Relaxed structures from a DFT study of the etch step (*Si)2(*SiF)SnF + HF(g) → (*Si)(*SiF)SnF2 + *SiH (HF breaking the Sn-Si back bond; Sn in place of the reacting Si atom) on Si(100)-(2×1), with one F on each dimer atom

They can include metastable forms, forms that only their symmetry keeps from distorting, and reference structures, such as a clean host or a free molecule. Many lattices were held, and may come from another functional. Learned potentials proposed many of the starting structures, and made any amorphous part.

A slab (9 F, 17 H, 55 Si and 1 Sn atoms), relaxed in r2SCAN+rVV10 with the first 32 atoms held:
82
Lattice="10.8715 0 0 0 10.8715 0 0 0 25" pbc="T T F"
H 0.806 0.806 6.004
H 6.24 0.804 6
H 1.912 1.912 6.004
H 7.35 1.914 6
H 3.523 3.523 6.004
H 8.957 3.522 6
H 4.63 4.63 6.004
H 10.068 4.632 6
H 0.804 6.24 6
H 6.241 6.241 6.004
H 1.914 7.35 6
H 7.348 7.348 6.004
H 3.522 8.957 6
H 8.959 8.959 6.004
H 4.632 10.068 6
H 10.066 10.066 6.004
Si 0 0 6.927
Si 5.436 0 6.927
Si 2.718 2.718 6.927
Si 8.154 2.718 6.927
Si 0 5.436 6.927
Si 5.436 5.436 6.927
Si 2.718 8.154 6.927
Si 8.154 8.154 6.927
Si 4.077 1.359 8.286
Si 9.513 1.359 8.286
Si 1.359 4.077 8.286
Si 6.795 4.077 8.286
Si 4.077 6.795 8.286
Si 9.513 6.795 8.286
Si 1.359 9.513 8.286
Si 6.795 9.513 8.286
Si 8.134 0.02 9.643
Si 5.449 2.702 9.646
Si 10.861 2.732 9.644
Si 8.173 5.417 9.632
Si 2.699 5.455 9.644
Si 0.02 8.133 9.643
Si 5.417 8.168 9.642
Si 2.735 10.858 9.637
Si 1.367 1.358 10.945
Si 4.074 4.083 10.942
Si 6.803 6.789 10.927
Si 9.518 9.515 10.93
Si 9.508 4.075 11.048
Si 6.788 1.359 11.065
Si 1.365 6.797 11.07
Si 4.07 9.516 11.052
Si 2.719 2.728 12.281
Si 5.441 5.441 12.262
Si 8.153 8.159 12.252
Si 0.01 10.861 12.268
Si 8.158 2.718 12.444
Si 10.847 5.443 12.438
Si 2.71 8.18 12.453
Si 5.427 10.865 12.45
Si 9.543 1.281 13.713
Si 4.017 1.393 13.74
Si 1.295 3.962 13.706
Si 6.758 4.128 13.725
Si 4.197 6.841 13.685
Si 9.453 6.856 13.72
Si 6.858 9.472 13.719
Si 1.3 9.559 13.759
Si 0.452 2.168 14.93
Si 7.658 5.942 14.926
Si 5.977 7.68 14.93
Si 10.354 8.653 14.944
Si 8.649 10.366 14.924
Si 2.202 0.498 14.953
Si 5.102 3.052 15.002
Sn 3.24 4.922 15.065
F 2.627 8.102 15.97
F 5.629 2.545 16.424
F 0.083 2.587 16.434
F 8.044 5.548 16.432
F 5.602 8.032 16.447
F 8.259 10.764 16.427
F 2.591 0.187 16.473
H 2.599 7.293 16.479
F 10.661 8.255 16.464
F 2.688 5.747 16.791

A slab (9 F, 17 H, 55 Si and 1 Sn atoms), relaxed in r2SCAN+rVV10 with the first 32 atoms held:
82
Lattice="10.8715 0 0 0 10.8715 0 0 0 25" pbc="T T F"
H 0.806 0.806 6.004
H 6.24 0.804 6
H 1.912 1.912 6.004
H 7.35 1.914 6
H 3.523 3.523 6.004
H 8.957 3.522 6
H 4.63 4.63 6.004
H 10.068 4.632 6
H 0.804 6.24 6
H 6.241 6.241 6.004
H 1.914 7.35 6
H 7.348 7.348 6.004
H 3.522 8.957 6
H 8.959 8.959 6.004
H 4.632 10.068 6
H 10.066 10.066 6.004
Si 0 0 6.927
Si 5.436 0 6.927
Si 2.718 2.718 6.927
Si 8.154 2.718 6.927
Si 0 5.436 6.927
Si 5.436 5.436 6.927
Si 2.718 8.154 6.927
Si 8.154 8.154 6.927
Si 4.077 1.359 8.286
Si 9.513 1.359 8.286
Si 1.359 4.077 8.286
Si 6.795 4.077 8.286
Si 4.077 6.795 8.286
Si 9.513 6.795 8.286
Si 1.359 9.513 8.286
Si 6.795 9.513 8.286
Si 8.134 0.02 9.643
Si 5.451 2.705 9.646
Si 10.857 2.736 9.642
Si 8.167 5.418 9.637
Si 2.698 5.455 9.643
Si 0.021 8.133 9.643
Si 5.422 8.164 9.644
Si 2.738 10.852 9.632
Si 1.366 1.351 10.926
Si 4.069 4.079 10.943
Si 6.797 6.786 10.945
Si 9.509 9.507 10.929
Si 4.079 9.516 11.048
Si 6.794 1.365 11.065
Si 9.509 4.083 11.052
Si 1.358 6.789 11.069
Si 10.866 0.001 12.25
Si 2.712 2.712 12.263
Si 5.425 5.436 12.282
Si 8.166 8.143 12.268
Si 2.71 8.178 12.439
Si 5.436 10.866 12.445
Si 8.16 2.727 12.45
Si 10.846 5.443 12.452
Si 9.553 1.295 13.719
Si 4.025 1.394 13.725
Si 1.311 3.956 13.685
Si 6.76 4.135 13.74
Si 4.19 6.857 13.708
Si 6.873 9.481 13.712
Si 1.296 9.572 13.718
Si 9.466 6.852 13.76
Si 2.21 0.494 14.926
Si 0.472 2.176 14.933
Si 5.985 7.702 14.93
Si 10.372 8.67 14.943
Si 8.659 10.376 14.923
Si 5.102 3.049 15.002
Si 7.656 5.95 14.955
Sn 3.231 4.91 15.065
F 0.043 5.513 15.984
F 2.602 0.107 16.432
F 0.121 2.548 16.45
F 5.608 2.523 16.424
F 5.567 8.075 16.433
F 8.261 10.768 16.426
H 0.857 5.54 16.485
F 7.965 5.561 16.475
F 10.773 8.362 16.462
F 2.405 5.456 16.792

A slab (9 F, 17 H, 55 Si and 1 Sn atoms), relaxed in r2SCAN+rVV10 with the first 32 atoms held:
82
Lattice="10.8715 0 0 0 10.8715 0 0 0 25" pbc="T T F"
H 0.806 0.806 6.004
H 6.24 0.804 6
H 1.912 1.912 6.004
H 7.35 1.914 6
H 3.523 3.523 6.004
H 8.957 3.522 6
H 4.63 4.63 6.004
H 10.068 4.632 6
H 0.804 6.24 6
H 6.241 6.241 6.004
H 1.914 7.35 6
H 7.348 7.348 6.004
H 3.522 8.957 6
H 8.959 8.959 6.004
H 4.632 10.068 6
H 10.066 10.066 6.004
Si 0 0 6.927
Si 5.436 0 6.927
Si 2.718 2.718 6.927
Si 8.154 2.718 6.927
Si 0 5.436 6.927
Si 5.436 5.436 6.927
Si 2.718 8.154 6.927
Si 8.154 8.154 6.927
Si 4.077 1.359 8.286
Si 9.513 1.359 8.286
Si 1.359 4.077 8.286
Si 6.795 4.077 8.286
Si 4.077 6.795 8.286
Si 9.513 6.795 8.286
Si 1.359 9.513 8.286
Si 6.795 9.513 8.286
Si 2.73 0.002 9.628
Si 8.129 0.021 9.641
Si 5.444 2.703 9.647
Si 10.865 2.735 9.645
Si 8.177 5.415 9.649
Si 2.698 5.451 9.646
Si 0.022 8.123 9.639
Si 5.424 8.163 9.636
Si 6.783 6.776 10.946
Si 9.507 9.499 10.911
Si 1.37 1.369 10.951
Si 4.051 4.062 10.952
Si 4.088 9.542 11.011
Si 6.789 1.369 11.065
Si 9.542 4.085 11.068
Si 1.369 6.792 11.075
Si 10.859 10.861 12.229
Si 2.718 2.715 12.327
Si 5.4 5.42 12.279
Si 8.157 8.142 12.251
Si 8.168 2.729 12.433
Si 2.717 8.231 12.389
Si 5.432 10.858 12.442
Si 0.02 5.438 12.498
Si 4.191 6.91 13.638
Si 9.532 1.264 13.68
Si 6.776 4.153 13.709
Si 9.462 6.858 13.735
Si 6.867 9.463 13.708
Si 1.3 9.588 13.702
Si 4.024 1.357 13.759
Si 1.335 3.94 13.8
H 3.248 6.174 14.525
Si 7.657 5.96 14.943
Si 5.968 7.701 14.943
Si 10.38 8.667 14.918
Si 8.653 10.363 14.914
Si 2.183 0.481 14.986
Si 0.401 2.129 14.958
Si 5.265 2.93 14.997
Sn 3.117 4.241 15.691
F 5.987 2.254 16.255
F 10.672 2.535 16.382
F 8.028 5.55 16.446
F 5.555 8.098 16.434
F 10.771 8.283 16.423
F 2.566 10.809 16.435
F 8.268 10.756 16.417
F 2.468 2.743 16.791
F 3.061 5.68 16.965

A slab (9 F, 17 H, 55 Si and 1 Sn atoms), relaxed in r2SCAN+rVV10 with the first 32 atoms held:
82
Lattice="10.8715 0 0 0 10.8715 0 0 0 25" pbc="T T F"
H 0.806 0.806 6.004
H 6.24 0.804 6
H 1.912 1.912 6.004
H 7.35 1.914 6
H 3.523 3.523 6.004
H 8.958 3.522 6
H 4.63 4.63 6.004
H 10.068 4.632 6
H 0.804 6.24 6
H 6.241 6.241 6.004
H 7.348 7.348 6.004
H 1.914 7.35 6
H 3.522 8.958 6
H 8.959 8.959 6.004
H 4.632 10.068 6
H 10.066 10.066 6.004
Si 0 0 6.927
Si 5.436 0 6.927
Si 2.718 2.718 6.927
Si 8.154 2.718 6.927
Si 0 5.436 6.927
Si 5.436 5.436 6.927
Si 2.718 8.154 6.927
Si 8.154 8.154 6.927
Si 4.077 1.359 8.286
Si 9.513 1.359 8.286
Si 1.359 4.077 8.286
Si 6.795 4.077 8.286
Si 4.077 6.795 8.286
Si 9.513 6.795 8.286
Si 1.359 9.513 8.286
Si 6.795 9.513 8.286
Si 8.133 0.025 9.641
Si 5.451 2.709 9.647
Si 10.863 2.73 9.637
Si 8.152 5.424 9.628
Si 2.702 5.456 9.646
Si 0.031 8.131 9.64
Si 5.419 8.16 9.645
Si 2.739 10.849 9.649
Si 1.378 1.372 10.947
Si 9.526 9.517 10.912
Si 4.091 4.102 10.952
Si 9.485 4.067 11.012
Si 6.786 6.784 10.952
Si 6.786 1.366 11.066
Si 1.363 6.786 11.076
Si 4.07 9.484 11.067
Si 8.165 8.165 12.231
Si 2.736 2.753 12.282
Si 5.438 5.436 12.326
Si 0.012 10.868 12.25
Si 8.167 2.724 12.443
Si 10.797 5.437 12.392
Si 5.427 10.858 12.433
Si 2.717 8.135 12.498
Si 1.245 3.962 13.643
Si 9.562 1.287 13.706
Si 4.003 1.376 13.711
Si 9.438 6.851 13.704
Si 6.89 9.492 13.681
Si 1.295 9.562 13.734
Si 6.796 4.13 13.761
Si 4.215 6.821 13.799
H 1.977 4.9 14.539
Si 2.195 0.494 14.943
Si 0.454 2.182 14.942
Si 10.358 8.645 14.917
Si 8.663 10.373 14.913
Si 5.221 2.89 15.001
Si 7.674 5.968 14.99
Si 6.027 7.752 14.961
Sn 3.913 5.042 15.693
F 5.891 2.173 16.265
F 2.602 0.121 16.445
F 0.061 2.592 16.436
F 8.222 5.582 16.436
F 5.615 8.35 16.385
F 10.742 8.256 16.421
F 8.271 10.758 16.416
F 5.425 5.681 16.783
F 2.489 5.126 16.981
